Relaxed structures: Fm-3m NiSi2(111) on Fm-3m CoSi2(111)

7 cells of NiSi2(111) on 7 of CoSi2(111), with [1-32] along [2-31]; the film is strained by −1.2% and −1.2% in the plane and +1.1% along its normal. The learned potential PET-MAD placed the film on the substrate, for up to three pairs of terminations. DFT then relaxed up to 6 Å on each side of the interface, with the rest of the substrate held and the rest of the film rigid, and the same atoms of each slab alone.

The interface (28 Co, 28 Ni and 112 Si atoms), relaxed in r2SCAN+rVV10:
168
Lattice="-1.8766 9.7513 0 -7.5065 -6.5009 0 0 0 38.4" pbc="T T F"
Si -7.512 -4.333 7.667
Si -5.635 -1.082 7.667
Si -1.882 -1.083 7.667
Si -7.512 2.168 7.667
Si -3.759 2.168 7.667
Si -5.635 5.418 7.667
Si -1.882 5.418 7.667
Co -5.634 -3.252 8.284
Co -7.511 -0.002 8.284
Co -3.757 -0.002 8.284
Co -0.004 -0.002 8.284
Co -5.634 3.248 8.284
Co -1.881 3.248 8.284
Co -3.757 6.499 8.284
Si -7.51 -2.167 9.061
Si -3.757 -2.167 9.061
Si -5.634 1.083 9.061
Si -1.881 1.083 9.061
Si -7.51 4.333 9.061
Si -3.757 4.333 9.061
Si -1.881 7.584 9.061
Si -5.633 -3.249 10.585
Si -7.509 0.002 10.585
Si -3.756 0.001 10.585
Si -0.003 0.001 10.585
Si -5.633 3.252 10.585
Si -1.879 3.252 10.585
Si -3.756 6.502 10.585
Co -7.513 -2.167 11.358
Co -3.76 -2.167 11.358
Co -5.637 1.084 11.358
Co -1.883 1.084 11.358
Co -7.513 4.334 11.358
Co -3.76 4.334 11.358
Co -1.883 7.585 11.358
Si -7.51 -4.333 12.125
Si -5.633 -1.083 12.125
Si -1.88 -1.083 12.125
Si -7.51 2.168 12.125
Si -3.757 2.168 12.125
Si -5.633 5.418 12.125
Si -1.88 5.418 12.125
Si -3.773 -2.168 13.639
Si -5.627 1.076 13.639
Si -1.856 1.07 13.644
Si -7.508 4.328 13.639
Si -3.74 4.326 13.643
Si -7.491 -2.164 13.662
Si -1.906 7.561 13.652
Co -7.483 -4.34 14.443
Co -7.531 2.15 14.397
Co -3.718 2.151 14.432
Co -5.628 5.426 14.403
Co -5.615 -1.055 14.466
Co -1.915 -1.103 14.45
Co -1.876 5.392 14.456
Si -5.639 3.243 15.035
Si -5.614 -3.22 15.183
Si -7.521 0 15.194
Si -3.76 0.014 15.23
Si -0.018 -0.014 15.16
Si -1.845 3.238 15.211
Si -3.752 6.469 15.199
Si -7.423 -4.339 16.7
Si -1.906 -1.14 16.676
Si -5.616 -1.007 16.735
Si -7.569 2.161 16.651
Si -3.727 2.158 16.663
Si -5.634 5.432 16.662
Si -1.874 5.373 16.734
Co -5.635 3.255 17.236
Co -5.564 -3.165 17.512
Co -7.547 0.006 17.541
Co -1.957 9.638 17.489
Co -1.738 3.213 17.598
Co -3.785 6.412 17.574
Co -3.801 0.151 17.788
Si -1.822 1.079 17.989
Si -3.752 4.151 18.046
Si -7.497 4.324 17.955
Si -3.665 -2.083 18.075
Si -5.805 1.243 18.14
Si -1.953 7.499 18.198
Si -7.389 -2.113 18.268
Si -5.087 -2.518 19.835
Si -1.161 -0.61 19.784
Si -7.74 0.123 19.797
Si -4.283 1.451 19.891
Si -1.033 2.919 19.859
Si -3.98 5.49 19.897
Si -7.276 3.891 20.163
Ni -3.473 -0.618 20.426
Ni -2.416 7.034 20.609
Ni -7.098 -1.892 20.694
Ni -6.451 1.779 20.736
Ni -3.13 3.288 20.653
Ni -7.588 -5.484 20.899
Ni -5.961 5.568 20.998
Si -5.634 -0.256 21.369
Si -2.257 1.224 21.423
Si -1.738 4.964 21.372
Si -8.607 2.193 21.459
Si -5.184 3.533 21.525
Si -4.581 7.291 21.48
Si -6.25 -3.856 21.583
Si -3.545 -0.501 22.878
Si -2.468 6.984 22.947
Si -7.063 -1.862 22.988
Si -6.479 1.83 23.012
Si -3.058 3.268 22.969
Si -7.589 -5.558 23.113
Si -5.971 5.571 23.174
Ni -5.667 -0.188 23.769
Ni -2.266 1.237 23.785
Ni -8.63 2.158 23.818
Ni -1.697 4.962 23.777
Ni -4.59 7.295 23.835
Ni -6.253 -3.847 23.901
Ni -5.169 3.539 23.88
Si -4.874 -2.158 24.622
Si -1.397 -0.757 24.608
Si -7.828 0.14 24.58
Si -4.372 1.526 24.622
Si -0.909 2.951 24.594
Si -7.313 3.862 24.615
Si -3.812 5.259 24.606
Si -6.232 -3.867 26.154
Si -5.695 -0.152 26.154
Si -2.21 1.241 26.154
Si -8.644 2.17 26.154
Si -5.159 3.563 26.154
Si -1.674 4.956 26.154
Si -4.623 7.278 26.154
Ni -4.892 -2.165 26.928
Ni -1.407 -0.772 26.928
Ni -7.841 0.157 26.928
Ni -4.356 1.55 26.928
Ni -0.871 2.943 26.928
Ni -7.305 3.872 26.928
Ni -3.82 5.265 26.928
Si -7.572 -5.57 27.746
Si -7.036 -1.855 27.746
Si -3.551 -0.462 27.746
Si -6.5 1.86 27.746
Si -3.015 3.253 27.746
Si -5.964 5.575 27.746
Si -2.478 6.968 27.746
Si -4.895 -2.163 29.295
Si -1.41 -0.77 29.295
Si -7.844 0.158 29.295
Si -4.359 1.551 29.295
Si -0.874 2.945 29.295
Si -7.308 3.873 29.295
Si -3.823 5.266 29.295
Ni -7.577 -5.569 30.038
Ni -7.041 -1.854 30.038
Ni -3.555 -0.461 30.038
Ni -6.504 1.861 30.038
Ni -3.019 3.254 30.038
Ni -5.968 5.576 30.038
Ni -2.483 6.969 30.038
Si -6.236 -3.865 30.817
Si -5.7 -0.15 30.817
Si -2.215 1.243 30.817
Si -8.649 2.172 30.817
Si -5.164 3.565 30.817
Si -1.679 4.958 30.817
Si -4.628 7.279 30.817

The strained slab of Fm-3m NiSi2(111) alone (28 Ni and 56 Si atoms), relaxed in r2SCAN+rVV10:
84
Lattice="-1.8766 9.7513 0 -7.5065 -6.5009 0 0 0 24" pbc="T T F"
Si -4.901 -2.189 6.633
Si -1.416 -0.796 6.633
Si -7.85 0.133 6.633
Si -4.365 1.526 6.633
Si -0.88 2.919 6.633
Si -7.314 3.848 6.633
Si -3.829 5.241 6.633
Ni -7.581 -5.597 7.355
Ni -7.045 -1.883 7.355
Ni -3.56 -0.49 7.355
Ni -6.509 1.832 7.355
Ni -3.024 3.225 7.355
Ni -5.973 5.547 7.355
Ni -2.487 6.94 7.355
Si -6.24 -3.897 8.075
Si -5.704 -0.183 8.075
Si -2.218 1.21 8.075
Si -8.652 2.139 8.075
Si -5.167 3.532 8.075
Si -1.682 4.925 8.075
Si -4.631 7.247 8.075
Si -7.579 -5.595 9.636
Si -7.043 -1.88 9.636
Si -3.558 -0.487 9.636
Si -6.506 1.834 9.636
Si -3.021 3.227 9.636
Si -5.97 5.549 9.636
Si -2.485 6.942 9.636
Ni -6.234 -3.893 10.437
Ni -5.698 -0.178 10.437
Ni -2.213 1.215 10.437
Ni -8.647 2.143 10.437
Ni -5.162 3.536 10.437
Ni -1.676 4.93 10.437
Ni -4.625 7.251 10.437
Si -4.891 -2.191 11.23
Si -1.406 -0.798 11.23
Si -7.84 0.131 11.23
Si -4.355 1.524 11.23
Si -0.87 2.917 11.23
Si -7.304 3.846 11.23
Si -3.818 5.239 11.23
Si -6.225 -3.891 12.768
Si -5.689 -0.176 12.768
Si -2.204 1.217 12.768
Si -8.638 2.145 12.768
Si -5.153 3.538 12.768
Si -1.667 4.931 12.768
Si -4.616 7.253 12.768
Ni -4.886 -2.189 13.542
Ni -1.401 -0.796 13.542
Ni -7.835 0.132 13.542
Ni -4.35 1.526 13.542
Ni -0.864 2.918 13.542
Ni -7.299 3.847 13.542
Ni -3.813 5.24 13.542
Si -7.566 -5.594 14.36
Si -7.029 -1.879 14.36
Si -3.544 -0.486 14.36
Si -6.493 1.835 14.36
Si -3.008 3.229 14.36
Si -5.957 5.55 14.36
Si -2.472 6.943 14.36
Si -4.888 -2.188 15.909
Si -1.403 -0.795 15.909
Si -7.837 0.134 15.909
Si -4.352 1.527 15.909
Si -0.867 2.92 15.909
Si -7.301 3.849 15.909
Si -3.816 5.242 15.909
Ni -7.57 -5.593 16.652
Ni -7.034 -1.878 16.652
Ni -3.549 -0.485 16.652
Ni -6.498 1.836 16.652
Ni -3.013 3.229 16.652
Ni -5.962 5.551 16.652
Ni -2.476 6.944 16.652
Si -6.229 -3.889 17.431
Si -5.693 -0.175 17.431
Si -2.208 1.218 17.431
Si -8.642 2.147 17.431
Si -5.157 3.54 17.431
Si -1.672 4.933 17.431
Si -4.621 7.255 17.431
